Relaxed structures from a DFT study of the gas-phase oxidative addition Ru(C6H6) + HCl → RuH(C6H6)Cl

They can include metastable forms and fragments. Learned potentials proposed many of the starting structures.

A free molecule (6 C, 1 Cl, 7 H and 1 Ru atoms, singlet), relaxed in ωB97X-D3(BJ):
15
pbc="F F F"
Ru 0.965 -0.028 0.547
C 0.171 0.74 -1.242
H 0.753 1.288 -1.985
C -0.04 -0.674 -1.409
H 0.396 -1.191 -2.265
C -0.634 -1.392 -0.378
H -0.672 -2.482 -0.414
C -1.021 -0.701 0.824
H -1.364 -1.276 1.686
C -1.027 0.723 0.891
H -1.367 1.227 1.796
C -0.418 1.453 -0.154
H -0.278 2.531 -0.07
Cl 2.909 -1.2 0.583
H 1.627 0.981 1.589

The reactants' complex (6 C, 1 Cl, 7 H and 1 Ru atoms, triplet), relaxed in ωB97X-D3(BJ):
15
pbc="F F F"
Ru -0.776 0.058 0.673
C 0.627 -1.448 -0.159
H 0.836 -2.468 0.172
C 1.417 -0.366 0.318
H 2.223 -0.555 1.031
C 1.143 0.963 -0.107
H 1.74 1.792 0.28
C 0.078 1.22 -1.013
H -0.132 2.242 -1.337
C -0.713 0.137 -1.501
H -1.533 0.33 -2.196
C -0.439 -1.197 -1.074
H -1.049 -2.024 -1.442
Cl -1.089 0.738 3.035
H -2.333 0.578 3.319
